Relaxed structures from a DFT study of C at the coincidence interface of Cu(111) with Al-terminated α-Al2O3(0001)

They can include metastable forms and reference structures, such as a clean host or a free molecule. Learned potentials proposed many of the starting structures, and made any amorphous part.

A slab (Al32Cu95O48), relaxed in r2SCAN with the first 29 atoms held:
175
Lattice="8.8491 2.1896 0 -6.3208 6.5688 0 0 0 36.88" pbc="T T F"
O 0.33 1.472 13.375
O -2.054 2.278 13.415
O 4.767 2.576 13.393
O 2.378 3.343 13.393
O -0.175 3.919 13.4
O -2.837 4.761 13.4
O 4.237 5.027 13.393
O -5.208 5.547 13.375
O 1.584 5.838 13.415
O -0.777 6.645 13.4
O -3.318 7.209 13.415
O 1.09 8.306 13.375
Al 1.89 1.812 13.943
Al 6.336 2.918 13.943
Al -1.263 5.108 13.944
Al 3.155 6.215 13.943
Cu -2.489 2.88 16.008
Cu 0.013 2.957 16.011
Cu -3.764 5.079 16.011
Cu 1.28 5.161 16.008
Cu -2.579 7.284 16.008
Cu -0.038 7.289 16.011
Cu 1.235 0.764 16.216
Cu 2.517 2.939 16.158
Cu 5.047 2.898 16.158
Cu 7.571 2.875 16.216
Cu 3.818 5.109 16.158
Cu 2.575 7.307 16.216
Cu -1.263 5.108 16.338
Al -3.159 3.284 6.5
Al 1.265 4.379 6.5
Al -6.319 6.568 6.5
Al -1.895 7.663 6.5
O -1.109 1.205 6.766
O 3.316 2.3 6.766
O 0.777 2.816 6.767
O -1.561 3.643 6.768
O 5.201 3.91 6.766
O -4.269 4.489 6.767
O 2.864 4.737 6.766
O 0.155 5.584 6.768
O -2.383 6.099 6.768
O -4.721 6.927 6.766
O 2.041 7.194 6.766
O -0.297 8.021 6.767
Al 1.898 1.824 7.718
Al 6.322 2.919 7.718
Al -1.263 5.109 7.72
Al 3.162 6.203 7.718
Al -0.631 2.554 7.954
Al 3.794 3.649 7.955
Al -3.791 5.838 7.955
Al 0.633 6.933 7.954
O 2.886 0.793 8.974
O 0.511 1.485 8.972
O 7.309 1.888 8.972
O 4.935 2.58 8.975
O 2.298 3.195 8.975
O -0.277 4.077 8.976
O 6.721 4.29 8.974
O -2.649 4.77 8.976
O 4.149 5.171 8.975
O 1.775 5.863 8.974
O -0.863 6.478 8.976
O 3.561 7.573 8.972
Al -3.159 3.284 9.879
Al 1.265 4.378 9.879
Al -6.319 6.568 9.873
Al -1.894 7.663 9.879
Al 1.899 1.825 10.303
Al 6.32 2.919 10.303
Al -1.263 5.108 10.306
Al 3.162 6.201 10.303
O -0.982 1.035 11.194
O 3.445 2.126 11.203
O 0.86 3.013 11.196
O -1.776 3.619 11.204
O 5.287 4.108 11.203
O -4.139 4.317 11.196
O 2.65 4.712 11.203
O 0.284 5.409 11.204
O -2.297 6.297 11.204
O -4.931 6.902 11.194
O 2.124 7.389 11.194
O -0.51 7.995 11.196
Al -0.633 2.554 12.204
Al 3.794 3.649 12.213
Al -3.79 5.84 12.204
Al 0.634 6.931 12.204
Al -6.319 6.568 12.437
Al 4.432 1.099 12.451
Al 1.267 4.37 12.451
Al 5.682 5.476 12.451
Cu -1.25 2.212 18.145
Cu -3.774 6.539 18.144
Cu 1.235 6.561 18.144
Cu 1.247 2.202 18.184
Cu 3.778 2.178 18.157
Cu 6.316 2.162 18.184
Cu -2.557 4.338 18.188
Cu 0.047 4.368 18.188
Cu 2.531 4.391 18.158
Cu 5.071 4.364 18.159
Cu -1.28 6.606 18.19
Cu 3.816 6.57 18.184
Cu 2.529 8.754 18.234
Cu 2.523 1.44 20.213
Cu -0.004 1.457 20.245
Cu 5.048 1.46 20.244
Cu -1.262 3.643 20.23
Cu 1.275 3.636 20.243
Cu 3.79 3.637 20.218
Cu 6.326 3.638 20.215
Cu -5.051 5.823 20.243
Cu -2.529 5.82 20.23
Cu -0.01 5.827 20.232
Cu 2.52 5.832 20.214
Cu 5.046 5.816 20.243
Cu 1.254 8.011 20.243
Cu 1.263 0.718 22.294
Cu -2.536 2.908 22.292
Cu -0.006 2.913 22.3
Cu 2.529 2.903 22.295
Cu 5.048 2.914 22.295
Cu 7.574 2.911 22.294
Cu -3.796 5.091 22.302
Cu -1.272 5.096 22.316
Cu 1.256 5.095 22.294
Cu 3.779 5.09 22.294
Cu -2.534 7.284 22.294
Cu -0.013 7.284 22.301
Cu 2.519 7.279 22.293
Cu 1.265 2.18 24.349
Cu 6.296 2.179 24.35
Cu 3.781 6.536 24.35
Cu 2.517 8.74 24.326
Cu -1.279 2.184 24.357
Cu 3.782 2.168 24.366
Cu -2.538 4.359 24.381
Cu -0.011 4.364 24.381
Cu 2.514 4.363 24.369
Cu 5.048 4.364 24.368
Cu -3.793 6.549 24.358
Cu 1.245 6.542 24.358
Cu -1.279 6.55 24.381
Cu -0.001 1.439 26.358
Cu 2.504 1.41 26.446
Cu 5.054 1.431 26.438
Cu 1.243 3.616 26.438
Cu 3.779 3.624 26.415
Cu 6.335 3.627 26.447
Cu -5.074 5.803 26.358
Cu 2.498 5.838 26.449
Cu 5.04 5.825 26.439
Cu 1.242 8.014 26.358
Cu -1.257 3.617 26.455
Cu -2.559 5.799 26.454
Cu -0.017 5.836 26.455
Cu 2.513 8.732 28.283
Cu 2.476 2.884 28.438
Cu 5.069 2.864 28.437
Cu 3.79 5.119 28.437
Cu -0.04 2.673 28.527
Cu -2.555 2.993 28.491
Cu 1.172 5.023 28.49
Cu -1.278 5.083 28.477
Cu -3.986 5.217 28.525
Cu -2.45 7.234 28.49
Cu 0.195 7.362 28.526
Cu 1.693 0.916 29.564
Cu 7.164 3.17 29.564
Cu 2.481 6.782 29.563
Cu 3.718 2.201 30.364
Cu 5.039 4.281 30.363
Cu 2.576 4.385 30.364

A slab (Al32CCu94O48), relaxed in r2SCAN with the first 29 atoms held:
175
Lattice="8.8491 2.1896 0 -6.3208 6.5688 0 0 0 36.88" pbc="T T F"
O 0.33 1.472 13.375
O -2.054 2.278 13.415
O 4.767 2.576 13.393
O 2.378 3.343 13.393
O -0.175 3.919 13.4
O -2.837 4.761 13.4
O 4.237 5.027 13.393
O -5.208 5.547 13.375
O 1.584 5.838 13.415
O -0.777 6.645 13.4
O -3.318 7.209 13.415
O 1.09 8.306 13.375
Al 1.89 1.812 13.943
Al 6.336 2.918 13.943
Al -1.263 5.108 13.944
Al 3.155 6.215 13.943
Cu -2.489 2.88 16.008
Cu 0.013 2.957 16.011
Cu -3.764 5.079 16.011
Cu 1.28 5.161 16.008
Cu -2.579 7.284 16.008
Cu -0.038 7.289 16.011
Cu 1.235 0.764 16.216
Cu 2.517 2.939 16.158
Cu 5.047 2.898 16.158
Cu 7.571 2.875 16.216
Cu 3.818 5.109 16.158
Cu 2.575 7.307 16.216
Cu -1.263 5.108 16.338
Al -3.158 3.283 6.5
Al 1.266 4.379 6.5
Al -6.319 6.568 6.5
Al -1.895 7.663 6.5
O -1.108 1.205 6.766
O 3.316 2.299 6.766
O 0.777 2.815 6.767
O -1.56 3.643 6.768
O 5.201 3.909 6.766
O -4.268 4.489 6.766
O 2.864 4.737 6.766
O 0.155 5.583 6.768
O -2.383 6.099 6.768
O -4.72 6.927 6.766
O 2.041 7.194 6.766
O -0.297 8.021 6.767
Al 1.898 1.824 7.718
Al 6.322 2.919 7.718
Al -1.263 5.108 7.72
Al 3.162 6.203 7.718
Al -0.631 2.554 7.954
Al 3.794 3.649 7.954
Al -3.791 5.838 7.954
Al 0.634 6.933 7.954
O 2.886 0.793 8.974
O 0.512 1.485 8.972
O 7.309 1.888 8.972
O 4.935 2.58 8.975
O 2.298 3.195 8.975
O -0.276 4.077 8.976
O 6.721 4.29 8.974
O -2.649 4.77 8.976
O 4.149 5.171 8.975
O 1.775 5.863 8.974
O -0.863 6.478 8.976
O 3.562 7.573 8.972
Al -3.159 3.284 9.879
Al 1.265 4.378 9.879
Al -6.319 6.568 9.873
Al -1.894 7.663 9.879
Al 1.899 1.825 10.303
Al 6.321 2.919 10.303
Al -1.263 5.108 10.306
Al 3.163 6.201 10.303
O -0.982 1.035 11.194
O 3.445 2.126 11.204
O 0.86 3.013 11.196
O -1.775 3.619 11.204
O 5.287 4.108 11.203
O -4.139 4.317 11.196
O 2.65 4.712 11.203
O 0.284 5.409 11.204
O -2.297 6.297 11.204
O -4.931 6.902 11.194
O 2.124 7.388 11.194
O -0.51 7.995 11.196
Al -0.633 2.554 12.204
Al 3.794 3.649 12.213
Al -3.79 5.84 12.204
Al 0.635 6.931 12.204
Al -6.319 6.568 12.437
Al 4.433 1.099 12.451
Al 1.266 4.37 12.451
Al 5.683 5.477 12.451
Cu -1.249 2.211 18.145
Cu -3.776 6.539 18.143
Cu 1.236 6.562 18.141
Cu 1.249 2.202 18.184
Cu 3.776 2.178 18.158
Cu 6.314 2.161 18.183
Cu -2.558 4.336 18.182
Cu 0.047 4.366 18.184
Cu 2.531 4.393 18.161
Cu 5.071 4.362 18.16
Cu -1.281 6.608 18.186
Cu 3.816 6.571 18.183
Cu 2.528 8.756 18.234
Cu 2.52 1.441 20.216
Cu -0.002 1.458 20.249
Cu 5.046 1.459 20.241
Cu -1.263 3.644 20.225
Cu 1.274 3.64 20.244
Cu 3.79 3.637 20.22
Cu 6.329 3.635 20.215
Cu -5.052 5.825 20.245
Cu -2.53 5.819 20.221
Cu -0.007 5.829 20.22
Cu 2.522 5.838 20.216
Cu 5.047 5.816 20.24
Cu 1.256 8.011 20.243
Cu 1.258 0.717 22.304
Cu -2.531 2.901 22.283
Cu -0.005 2.914 22.301
Cu 2.524 2.905 22.294
Cu 5.052 2.909 22.289
Cu 7.583 2.905 22.301
Cu -3.797 5.091 22.298
Cu -1.268 5.098 22.294
Cu 1.259 5.106 22.291
Cu 3.779 5.095 22.292
Cu -2.539 7.279 22.281
Cu -0.009 7.281 22.295
Cu 2.521 7.288 22.306
Cu 3.783 2.168 24.34
Cu -2.531 4.354 24.344
Cu 5.041 4.361 24.341
Cu -1.27 2.171 24.364
Cu 1.248 2.176 24.364
Cu 6.316 2.169 24.35
Cu -0.002 4.373 24.361
Cu 2.511 4.364 24.362
Cu -3.806 6.547 24.36
Cu -1.279 6.549 24.356
Cu 1.253 6.564 24.38
Cu 3.781 6.552 24.364
Cu 2.521 8.742 24.384
Cu -0.015 1.436 26.447
Cu 2.514 1.44 26.397
Cu 5.045 1.427 26.39
Cu -1.256 3.63 26.404
Cu 1.251 3.629 26.441
Cu 3.774 3.633 26.403
Cu 6.304 3.629 26.394
Cu -5.08 5.813 26.447
Cu -2.546 5.801 26.397
Cu -0.006 5.821 26.435
Cu 2.514 5.819 26.429
Cu 5.056 5.815 26.394
Cu 1.247 8.021 26.467
Cu 5.073 2.844 28.384
Cu -2.494 2.908 28.436
Cu -2.551 7.225 28.422
Cu 1.244 0.715 28.481
Cu 2.493 2.829 28.477
Cu -0.023 2.892 28.491
Cu 7.555 2.931 28.525
Cu -3.784 5.105 28.475
Cu -1.302 5.072 28.452
Cu 1.173 5.051 28.549
Cu 3.869 5.146 28.473
Cu -0.047 7.266 28.516
Cu 2.499 7.358 28.581
C 2.469 5.857 29.656
Cu 3.908 2.077 30.345
Cu 5.24 4.122 30.334
Cu 2.794 4.223 30.462

A slab (Al32Cu94O48), relaxed in r2SCAN with the first 29 atoms held:
174
Lattice="8.8491 2.1896 0 -6.3208 6.5688 0 0 0 36.88" pbc="T T F"
O 0.33 1.472 13.375
O -2.054 2.278 13.415
O 4.767 2.576 13.393
O 2.378 3.343 13.393
O -0.175 3.919 13.4
O -2.837 4.761 13.4
O 4.237 5.027 13.393
O -5.208 5.547 13.375
O 1.584 5.838 13.415
O -0.777 6.645 13.4
O -3.318 7.209 13.415
O 1.09 8.306 13.375
Al 1.89 1.812 13.943
Al 6.336 2.918 13.943
Al -1.263 5.108 13.944
Al 3.155 6.215 13.943
Cu -2.489 2.88 16.008
Cu 0.013 2.957 16.011
Cu -3.764 5.079 16.011
Cu 1.28 5.161 16.008
Cu -2.579 7.284 16.008
Cu -0.038 7.289 16.011
Cu 1.235 0.764 16.216
Cu 2.517 2.939 16.158
Cu 5.047 2.898 16.158
Cu 7.571 2.875 16.216
Cu 3.818 5.109 16.158
Cu 2.575 7.306 16.216
Cu -1.263 5.108 16.338
Al -3.159 3.283 6.5
Al 1.266 4.379 6.5
Al -6.319 6.568 6.5
Al -1.895 7.663 6.5
O -1.109 1.205 6.765
O 3.316 2.299 6.766
O 0.777 2.815 6.766
O -1.56 3.643 6.767
O 5.201 3.909 6.766
O -4.268 4.488 6.766
O 2.864 4.737 6.766
O 0.155 5.583 6.767
O -2.383 6.099 6.767
O -4.721 6.927 6.765
O 2.041 7.194 6.765
O -0.297 8.021 6.766
Al 1.898 1.824 7.717
Al 6.322 2.919 7.717
Al -1.263 5.108 7.719
Al 3.162 6.203 7.717
Al -0.631 2.554 7.954
Al 3.794 3.648 7.954
Al -3.791 5.838 7.954
Al 0.633 6.933 7.954
O 2.886 0.793 8.974
O 0.511 1.485 8.971
O 7.309 1.888 8.971
O 4.935 2.58 8.975
O 2.298 3.195 8.974
O -0.276 4.077 8.975
O 6.721 4.29 8.974
O -2.649 4.77 8.976
O 4.149 5.171 8.975
O 1.775 5.863 8.974
O -0.863 6.478 8.975
O 3.562 7.573 8.971
Al -3.159 3.284 9.878
Al 1.265 4.378 9.878
Al -6.319 6.568 9.872
Al -1.894 7.663 9.878
Al 1.899 1.825 10.302
Al 6.32 2.919 10.302
Al -1.263 5.108 10.305
Al 3.162 6.201 10.302
O -0.982 1.035 11.193
O 3.445 2.126 11.203
O 0.86 3.013 11.196
O -1.776 3.619 11.204
O 5.287 4.108 11.203
O -4.139 4.317 11.196
O 2.65 4.712 11.203
O 0.284 5.409 11.204
O -2.296 6.297 11.204
O -4.931 6.902 11.193
O 2.124 7.388 11.193
O -0.51 7.995 11.196
Al -0.633 2.554 12.204
Al 3.794 3.648 12.213
Al -3.79 5.84 12.204
Al 0.635 6.931 12.204
Al -6.32 6.568 12.437
Al 4.433 1.099 12.451
Al 1.267 4.37 12.451
Al 5.682 5.476 12.451
Cu -1.249 2.212 18.144
Cu -3.774 6.539 18.143
Cu 1.235 6.561 18.143
Cu 1.249 2.202 18.185
Cu 3.778 2.178 18.158
Cu 6.316 2.162 18.184
Cu -2.558 4.337 18.184
Cu 0.048 4.367 18.185
Cu 2.532 4.392 18.159
Cu 5.071 4.362 18.159
Cu -1.28 6.607 18.188
Cu 3.816 6.57 18.186
Cu 2.529 8.754 18.233
Cu 2.523 1.44 20.214
Cu -0.002 1.456 20.244
Cu 5.049 1.458 20.242
Cu -1.262 3.644 20.226
Cu 1.276 3.639 20.242
Cu 3.792 3.637 20.22
Cu 6.331 3.637 20.213
Cu -5.051 5.823 20.245
Cu -2.528 5.819 20.225
Cu -0.007 5.827 20.228
Cu 2.521 5.835 20.217
Cu 5.049 5.815 20.243
Cu 1.257 8.01 20.244
Cu 1.261 0.716 22.298
Cu -2.531 2.904 22.289
Cu -0.004 2.912 22.293
Cu 2.528 2.903 22.291
Cu 5.056 2.911 22.289
Cu 7.58 2.906 22.298
Cu -3.795 5.09 22.3
Cu -1.271 5.095 22.308
Cu 1.257 5.098 22.297
Cu 3.78 5.093 22.293
Cu -2.535 7.279 22.286
Cu -0.009 7.279 22.298
Cu 2.522 7.282 22.305
Cu 1.255 2.177 24.35
Cu 3.79 2.171 24.341
Cu -1.268 2.177 24.354
Cu 6.311 2.168 24.352
Cu -2.539 4.358 24.37
Cu -0.008 4.364 24.371
Cu 2.516 4.362 24.365
Cu 5.045 4.367 24.351
Cu -3.799 6.547 24.36
Cu 3.783 6.547 24.367
Cu -1.276 6.552 24.37
Cu 1.255 6.553 24.374
Cu 2.52 8.744 24.362
Cu -0.008 1.442 26.421
Cu 2.522 1.437 26.394
Cu 5.043 1.434 26.421
Cu -1.272 3.622 26.429
Cu 1.245 3.618 26.429
Cu 3.783 3.621 26.409
Cu 6.312 3.628 26.388
Cu -5.068 5.811 26.417
Cu -2.542 5.813 26.43
Cu -0.007 5.817 26.43
Cu 2.521 5.805 26.436
Cu 5.041 5.812 26.437
Cu 1.255 8.013 26.425
Cu 2.475 2.904 28.445
Cu 5.074 2.868 28.423
Cu 1.224 0.677 28.45
Cu -2.529 2.936 28.461
Cu -0.025 2.881 28.525
Cu 7.592 2.882 28.48
Cu -3.805 5.103 28.494
Cu -1.263 5.088 28.468
Cu 1.254 5.081 28.484
Cu 3.79 5.094 28.515
Cu -2.53 7.257 28.485
Cu 0.006 7.262 28.477
Cu 2.52 7.262 28.467
Cu 2.457 1.454 30.328
Cu 6.239 3.679 30.324
Cu 3.827 3.446 30.354

A slab (Al32CCu94O48), relaxed in r2SCAN with the first 29 atoms held:
175
Lattice="8.8491 2.1896 0 -6.3208 6.5688 0 0 0 36.88" pbc="T T F"
O 0.33 1.472 13.375
O -2.054 2.278 13.415
O 4.767 2.576 13.393
O 2.378 3.343 13.393
O -0.175 3.919 13.4
O -2.837 4.761 13.4
O 4.237 5.027 13.393
O -5.208 5.547 13.375
O 1.584 5.838 13.415
O -0.777 6.645 13.4
O -3.318 7.209 13.415
O 1.09 8.306 13.375
Al 1.89 1.812 13.943
Al 6.336 2.918 13.943
Al -1.263 5.108 13.944
Al 3.155 6.215 13.943
Cu -2.489 2.88 16.008
Cu 0.013 2.957 16.011
Cu -3.764 5.079 16.011
Cu 1.28 5.161 16.008
Cu -2.579 7.284 16.008
Cu -0.038 7.289 16.011
Cu 1.235 0.764 16.216
Cu 2.517 2.939 16.158
Cu 5.047 2.898 16.158
Cu 7.571 2.875 16.216
Cu 3.818 5.109 16.158
Cu 2.575 7.307 16.216
Cu -1.263 5.108 16.338
Al -3.159 3.283 6.5
Al 1.266 4.379 6.5
Al -6.319 6.568 6.5
Al -1.895 7.663 6.5
O -1.109 1.205 6.766
O 3.316 2.299 6.766
O 0.777 2.815 6.766
O -1.56 3.643 6.767
O 5.201 3.909 6.766
O -4.268 4.488 6.766
O 2.864 4.737 6.766
O 0.155 5.583 6.767
O -2.383 6.099 6.767
O -4.721 6.927 6.766
O 2.041 7.194 6.766
O -0.297 8.021 6.766
Al 1.898 1.824 7.718
Al 6.322 2.919 7.718
Al -1.263 5.108 7.72
Al 3.162 6.203 7.718
Al -0.631 2.554 7.954
Al 3.794 3.649 7.954
Al -3.791 5.838 7.954
Al 0.633 6.933 7.954
O 2.886 0.793 8.974
O 0.511 1.485 8.972
O 7.309 1.888 8.972
O 4.935 2.58 8.975
O 2.298 3.195 8.975
O -0.276 4.077 8.976
O 6.721 4.29 8.974
O -2.649 4.77 8.976
O 4.149 5.171 8.975
O 1.775 5.863 8.974
O -0.863 6.478 8.976
O 3.561 7.573 8.972
Al -3.159 3.284 9.879
Al 1.265 4.378 9.879
Al -6.319 6.568 9.873
Al -1.894 7.663 9.879
Al 1.899 1.825 10.303
Al 6.321 2.919 10.303
Al -1.263 5.108 10.305
Al 3.162 6.201 10.303
O -0.982 1.035 11.194
O 3.445 2.126 11.204
O 0.86 3.013 11.196
O -1.775 3.619 11.204
O 5.287 4.108 11.203
O -4.139 4.317 11.196
O 2.65 4.712 11.203
O 0.284 5.409 11.204
O -2.297 6.297 11.204
O -4.931 6.902 11.194
O 2.124 7.388 11.194
O -0.51 7.995 11.196
Al -0.633 2.554 12.204
Al 3.794 3.649 12.213
Al -3.79 5.84 12.204
Al 0.634 6.931 12.204
Al -6.319 6.568 12.437
Al 4.433 1.099 12.451
Al 1.266 4.371 12.451
Al 5.683 5.476 12.451
Cu -1.25 2.211 18.143
Cu -3.776 6.54 18.143
Cu 1.235 6.563 18.142
Cu 1.248 2.203 18.186
Cu 3.775 2.179 18.16
Cu 6.314 2.161 18.185
Cu -2.558 4.338 18.183
Cu 0.047 4.366 18.184
Cu 2.532 4.394 18.16
Cu 5.071 4.363 18.161
Cu -1.281 6.608 18.186
Cu 3.816 6.571 18.185
Cu 2.529 8.755 18.235
Cu 2.518 1.44 20.219
Cu -0.004 1.457 20.247
Cu 5.044 1.459 20.243
Cu -1.263 3.643 20.221
Cu 1.276 3.64 20.244
Cu 3.789 3.638 20.222
Cu 6.328 3.636 20.217
Cu -5.052 5.826 20.248
Cu -2.53 5.824 20.222
Cu -0.007 5.829 20.22
Cu 2.522 5.84 20.217
Cu 5.049 5.817 20.242
Cu 1.254 8.013 20.245
Cu 1.253 0.717 22.311
Cu -2.529 2.903 22.287
Cu -0.003 2.913 22.293
Cu 2.525 2.901 22.297
Cu 5.049 2.908 22.294
Cu 7.58 2.905 22.306
Cu -3.794 5.096 22.295
Cu -1.269 5.096 22.29
Cu 1.259 5.106 22.292
Cu 3.78 5.097 22.291
Cu -2.543 7.28 22.296
Cu -0.014 7.281 22.293
Cu 2.519 7.291 22.306
Cu -2.533 4.364 24.347
Cu 5.048 4.361 24.342
Cu 3.783 6.559 24.349
Cu -1.262 2.176 24.358
Cu 1.25 2.175 24.369
Cu 3.778 2.165 24.361
Cu 6.309 2.165 24.354
Cu -0.002 4.37 24.355
Cu 2.516 4.363 24.352
Cu -3.815 6.548 24.379
Cu -1.284 6.547 24.361
Cu 1.247 6.566 24.37
Cu 2.513 8.741 24.398
Cu -0.01 1.434 26.449
Cu 2.506 1.445 26.445
Cu 5.043 1.425 26.415
Cu -1.261 3.641 26.401
Cu 1.262 3.626 26.434
Cu 3.777 3.618 26.398
Cu 6.322 3.626 26.387
Cu -2.556 5.811 26.422
Cu -0.023 5.829 26.421
Cu 2.513 5.824 26.399
Cu 5.048 5.821 26.385
Cu -5.083 5.8 26.463
Cu 1.236 8.006 26.479
Cu -2.477 2.919 28.424
Cu 5.121 2.873 28.402
Cu 1.173 5.115 28.441
Cu 3.83 5.097 28.4
Cu 1.248 0.696 28.496
Cu -0.022 2.895 28.469
Cu 7.586 2.901 28.525
Cu -3.805 5.073 28.496
Cu -1.294 5.085 28.484
Cu -2.551 7.223 28.472
Cu 2.475 2.902 28.572
Cu -0.035 7.271 28.571
Cu 2.495 7.265 28.551
C 3.447 3.857 29.999
Cu 4.011 2.093 30.388
Cu 5.218 4.362 30.374
Cu 2.523 5.463 30.369

A slab (Al32Cu94O48), relaxed in r2SCAN with the first 29 atoms held:
174
Lattice="8.8491 2.1896 0 -6.3208 6.5688 0 0 0 36.88" pbc="T T F"
O 0.33 1.472 13.375
O -2.054 2.278 13.415
O 4.767 2.576 13.393
O 2.378 3.343 13.393
O -0.175 3.919 13.4
O -2.837 4.761 13.4
O 4.237 5.027 13.393
O -5.208 5.547 13.375
O 1.584 5.838 13.415
O -0.777 6.645 13.4
O -3.318 7.209 13.415
O 1.09 8.306 13.375
Al 1.89 1.812 13.943
Al 6.336 2.918 13.943
Al -1.263 5.108 13.944
Al 3.155 6.215 13.943
Cu -2.489 2.88 16.008
Cu 0.013 2.957 16.011
Cu -3.764 5.079 16.011
Cu 1.28 5.161 16.008
Cu -2.579 7.284 16.008
Cu -0.038 7.289 16.011
Cu 1.235 0.764 16.216
Cu 2.517 2.939 16.158
Cu 5.047 2.898 16.158
Cu 7.571 2.875 16.216
Cu 3.818 5.109 16.158
Cu 2.575 7.307 16.216
Cu -1.263 5.108 16.338
Al -3.159 3.283 6.5
Al 1.266 4.379 6.5
Al -6.319 6.568 6.5
Al -1.895 7.663 6.5
O -1.109 1.205 6.766
O 3.316 2.299 6.766
O 0.777 2.815 6.766
O -1.56 3.643 6.767
O 5.201 3.909 6.766
O -4.268 4.489 6.766
O 2.864 4.737 6.766
O 0.155 5.583 6.767
O -2.383 6.099 6.767
O -4.721 6.927 6.766
O 2.041 7.194 6.766
O -0.297 8.021 6.766
Al 1.898 1.824 7.717
Al 6.322 2.919 7.717
Al -1.263 5.108 7.72
Al 3.162 6.203 7.717
Al -0.631 2.554 7.954
Al 3.794 3.649 7.954
Al -3.791 5.838 7.954
Al 0.633 6.933 7.954
O 2.886 0.793 8.974
O 0.511 1.485 8.972
O 7.309 1.888 8.972
O 4.935 2.58 8.975
O 2.298 3.195 8.975
O -0.276 4.077 8.976
O 6.721 4.29 8.974
O -2.649 4.77 8.976
O 4.149 5.171 8.975
O 1.775 5.863 8.974
O -0.863 6.478 8.976
O 3.561 7.573 8.972
Al -3.159 3.284 9.879
Al 1.265 4.378 9.879
Al -6.319 6.568 9.873
Al -1.894 7.663 9.879
Al 1.899 1.825 10.303
Al 6.32 2.919 10.303
Al -1.263 5.108 10.305
Al 3.162 6.201 10.303
O -0.982 1.035 11.194
O 3.445 2.126 11.203
O 0.86 3.013 11.196
O -1.775 3.619 11.204
O 5.287 4.108 11.203
O -4.139 4.317 11.196
O 2.65 4.712 11.203
O 0.284 5.409 11.204
O -2.297 6.297 11.204
O -4.931 6.902 11.194
O 2.124 7.388 11.194
O -0.51 7.995 11.196
Al -0.633 2.554 12.204
Al 3.794 3.649 12.213
Al -3.79 5.84 12.204
Al 0.634 6.931 12.204
Al -6.319 6.568 12.437
Al 4.432 1.099 12.451
Al 1.267 4.37 12.451
Al 5.682 5.476 12.451
Cu -1.249 2.213 18.143
Cu -3.775 6.54 18.142
Cu 1.236 6.564 18.143
Cu 1.248 2.204 18.184
Cu 3.777 2.18 18.158
Cu 6.316 2.163 18.183
Cu -2.557 4.338 18.184
Cu 0.048 4.37 18.184
Cu 2.532 4.393 18.159
Cu 5.071 4.364 18.159
Cu -1.28 6.61 18.186
Cu 3.816 6.572 18.183
Cu 2.529 8.756 18.236
Cu 2.521 1.442 20.212
Cu -0.003 1.46 20.247
Cu 5.048 1.462 20.241
Cu -1.26 3.645 20.223
Cu 1.276 3.641 20.241
Cu 3.792 3.64 20.22
Cu 6.331 3.639 20.213
Cu -5.049 5.826 20.246
Cu -2.529 5.822 20.223
Cu -0.008 5.833 20.224
Cu 2.523 5.84 20.213
Cu 5.05 5.818 20.24
Cu 1.256 8.014 20.246
Cu 1.259 0.718 22.304
Cu -2.527 2.905 22.284
Cu -0.004 2.916 22.299
Cu 2.526 2.905 22.289
Cu 5.054 2.913 22.29
Cu 7.581 2.909 22.305
Cu -3.793 5.094 22.3
Cu -1.27 5.098 22.299
Cu 1.259 5.106 22.284
Cu 3.783 5.099 22.289
Cu -2.54 7.284 22.283
Cu -0.011 7.286 22.299
Cu 2.522 7.289 22.304
Cu 3.784 2.173 24.342
Cu 2.516 4.37 24.344
Cu 5.051 4.37 24.343
Cu -1.266 2.178 24.366
Cu 1.253 2.178 24.359
Cu 6.312 2.175 24.359
Cu -2.533 4.358 24.359
Cu -0.004 4.375 24.359
Cu -3.805 6.551 24.366
Cu -1.283 6.556 24.359
Cu 1.252 6.564 24.367
Cu 3.785 6.558 24.359
Cu 2.52 8.747 24.385
Cu -0.002 1.445 26.449
Cu 2.517 1.435 26.405
Cu 5.039 1.44 26.408
Cu -1.262 3.632 26.42
Cu 1.256 3.635 26.41
Cu 3.781 3.63 26.388
Cu 6.315 3.632 26.406
Cu -5.069 5.81 26.448
Cu -2.544 5.806 26.418
Cu -0.02 5.83 26.419
Cu 2.513 5.823 26.407
Cu 5.048 5.814 26.409
Cu 1.245 8.015 26.449
Cu 2.475 2.864 28.429
Cu 5.095 2.876 28.428
Cu 3.775 5.139 28.429
Cu 1.257 0.689 28.498
Cu -2.504 2.914 28.464
Cu -0.004 2.911 28.5
Cu 7.588 2.91 28.499
Cu -3.795 5.074 28.497
Cu -1.275 5.087 28.473
Cu 1.221 5.11 28.463
Cu -2.543 7.237 28.462
Cu -0.025 7.276 28.498
Cu 2.499 7.282 28.497
Cu 3.794 2.213 30.32
Cu 2.551 4.319 30.321
Cu 4.998 4.341 30.32
